Relaxed point defects in CuGaOS (P21/c)

Each is one defect in a periodic cell, named by the atoms that it adds and removes. Nearby atoms may have rearranged, and its site needn't be the most stable one. Unless it was free, the lattice is the bulk crystal's, which may come from another functional.

One interstitial Br atom (BrCu16Ga16O16S16, charge -1), loosely relaxed in r2SCAN:
65
Lattice="0 10.508 0 8.5968 5.254 -5.4468 -0.1543 0 -11.7668" pbc="T T T"
S 7.223 10.58 -15.86
S 7.122 5.348 -15.703
Cu 8.38 9.126 -14.479
Cu 8.3 14.407 -14.311
O 4.464 9.62 -13.731
O 4.436 4.265 -13.606
Ga 3.145 10.984 -13.547
Ga 3.167 5.695 -13.363
S 7.222 12.959 -12.911
S 7.255 7.984 -12.823
Ga 5.122 8.431 -12.486
Ga 5.145 13.497 -12.433
O 3.898 7.029 -12.297
O 3.771 12.179 -12.29
Cu 0.076 6.712 -11.875
Cu 8.162 14.339 -11.35
Cu 8.335 9.272 -11.279
O 4.478 8.949 -10.783
Br 2.583 4.9 -10.693
O 4.876 3.2 -10.578
Ga 3.243 2.161 -10.519
Ga 3.323 7.437 -10.493
S 1.008 2.256 -10.31
S 1.162 8.039 -10.334
S 7.186 5.348 -9.981
S 7.187 10.696 -9.922
Ga 5.06 4.807 -9.58
Ga 5.129 10.076 -9.483
O 3.827 11.435 -9.269
O 4.247 6.593 -9.063
Cu 0.081 6.516 -8.98
Cu -0.081 1.165 -8.639
Cu 8.239 9.248 -8.495
Cu 8.215 14.426 -8.53
O 4.45 4.29 -7.854
O 4.503 9.524 -7.767
Ga 3.317 5.802 -7.599
Ga 3.222 10.923 -7.567
S 1.196 5.171 -7.459
S 1.134 10.337 -7.247
S 7.289 7.846 -6.976
S 7.252 13.133 -6.929
Ga 5.171 8.294 -6.565
Ga 5.132 13.626 -6.603
O 3.901 12.18 -6.381
O 3.977 6.857 -6.24
Cu 0.062 1.389 -5.963
Cu 0.216 6.613 -6.032
Cu 8.495 9.087 -5.449
Cu 8.326 14.473 -5.414
O 4.493 3.661 -4.884
O 4.564 8.881 -4.846
Ga 3.266 2.222 -4.681
Ga 3.324 7.448 -4.564
S 1.182 7.945 -4.465
S 1.143 2.699 -4.411
Ga 5.263 10.133 -3.671
Ga 5.177 4.796 -3.578
O 3.998 11.555 -3.461
O 3.967 6.239 -3.331
Cu 0.013 1.24 -3.027
Cu 0.025 6.602 -3.043
S 1.128 5.244 -1.622
S 1.208 10.317 -1.635
Cu 0.108 1.234 -0.266
